Relaxed crystal structures

CsSeO2F (P21/m), relaxed in r2SCAN+rVV10:
{"group": "P2_1/m", "cell": {"a": 4.771, "b": 6.405, "c": 7.653, "beta": 111.03}, "sites": [["Cs", "2e", 0.1527, 0.25, 0.323], ["Se", "2e", 0.44, 0.25, 0.8655], ["O", "4f", 0.3815, 0.0434, 0.7302], ["F", "2e", 0.0667, 0.25, 0.8992]]}

HgSeO2F (P-1), relaxed in r2SCAN+rVV10:
{"group": "P-1", "cell": {"a": 4.978, "b": 6.981, "c": 5.997, "alpha": 70.5, "beta": 91.7, "gamma": 75.4}, "sites": [["Hg", "2i", -0.0121, 0.0993, 0.1436], ["Se", "2i", 0.3501, 0.2723, 0.4404], ["O", "2i", 0.5021, 0.1525, 0.2633], ["O", "2i", 0.021, 0.2565, 0.4053], ["F", "2i", 0.2968, 0.5405, 0.242]]}

HgSeO2F (P-1), relaxed in r2SCAN:
{"group": "P-1", "cell": {"a": 5.127, "b": 7.655, "c": 6.118, "alpha": 70.47, "beta": 89.31, "gamma": 67.27}, "sites": [["Hg", "2i", -0.0216, 0.0859, 0.1489], ["Se", "2i", 0.2773, 0.2655, 0.4276], ["O", "2i", 0.4634, 0.1603, 0.2509], ["O", "2i", -0.0194, 0.2228, 0.4132], ["F", "2i", 0.1305, 0.5277, 0.2366]]}

HgSeO2F (P-1), relaxed in r2SCAN+rVV10:
{"group": "P-1", "cell": {"a": 4.937, "b": 6.634, "c": 5.942, "alpha": 65.02, "beta": 84.71, "gamma": 78.33}, "sites": [["Hg", "2i", 0.0117, 0.0754, 0.1622], ["Se", "2i", 0.3026, 0.3929, 0.3123], ["O", "2i", 0.4848, 0.2566, 0.1599], ["O", "2i", 0.0116, 0.2774, 0.3806], ["F", "2i", 0.4525, 0.2413, 0.6177]]}

HgSeO2F (P-1), relaxed in r2SCAN+rVV10:
{"group": "P-1", "cell": {"a": 4.878, "b": 6.763, "c": 6.186, "alpha": 63.61, "beta": 94.6, "gamma": 82.15}, "sites": [["Hg", "2i", -0.0293, 0.0739, 0.1549], ["Se", "2i", 0.5167, 0.3775, 0.304], ["O", "2i", 0.3732, 0.3046, 0.1074], ["O", "2i", -0.1452, 0.2465, 0.3739], ["F", "2i", 0.4157, 0.1792, 0.5823]]}

HgSeO2F (P21/c), relaxed in r2SCAN+rVV10:
{"group": "P2_1/c", "cell": {"a": 4.907, "b": 12.706, "c": 6.273, "beta": 96.43}, "sites": [["Hg", "4e", -0.0266, 0.0277, 0.1914], ["Se", "4e", 0.6082, 0.178, 0.4947], ["O", "4e", 0.4121, 0.1433, 0.2801], ["O", "4e", 0.8939, 0.1038, 0.4933], ["F", "4e", 0.4692, 0.1046, 0.7055]]}

HgSeO2F (P21/c), relaxed in r2SCAN+rVV10:
{"group": "P2_1/n", "cell": {"a": 6.191, "b": 4.786, "c": 11.855, "beta": 88.53}, "sites": [["Hg", "4e", 0.1976, -0.0192, 0.0239], ["Se", "4e", 0.4826, 0.6223, 0.2016], ["O", "4e", 0.2733, 0.4496, 0.1572], ["O", "4e", 0.4999, 0.898, 0.1127], ["F", "4e", 0.7086, 0.4372, 0.1335]]}
